Relaxed crystal structures

DyTcFe (Imma), relaxed in r2SCAN:
{"group": "Imma", "cell": {"a": 5.151, "b": 5.327, "c": 7.633}, "sites": [["Dy", "4e", 0, 0.25, 0.6242], ["Tc", "4c", 0.25, 0.25, 0.25], ["Fe", "4a", 0, 0, 0]]}

DyMnFe (Imma), relaxed in r2SCAN:
{"group": "Imma", "cell": {"a": 5.33, "b": 5.274, "c": 7.617}, "sites": [["Dy", "4e", 0, 0.25, 0.6284], ["Mn", "4c", 0.25, 0.25, 0.25], ["Fe", "4a", 0, 0, 0]]}

DyFe4Be (P6/mmm), relaxed in r2SCAN:
{"group": "P6/mmm", "cell": {"a": 5.076, "c": 7.47}, "sites": [["Dy", "1a", 0, 0, 0], ["Dy", "1b", 0, 0, 0.5], ["Fe", "2c", "1/3", "2/3", 0], ["Fe", "6i", 0.5, 0, 0.2651], ["Be", "2d", "1/3", "2/3", 0.5]]}

DyFe2B2 (Fddd), relaxed in r2SCAN:
{"group": "Fddd", "origin": 2, "cell": {"a": 5.948, "b": 8.692, "c": 9.47}, "sites": [["Dy", "8a", 0.125, 0.125, 0.125], ["Fe", "16g", 0.125, 0.125, 0.497], ["B", "16f", 0.125, 0.4368, 0.125]]}
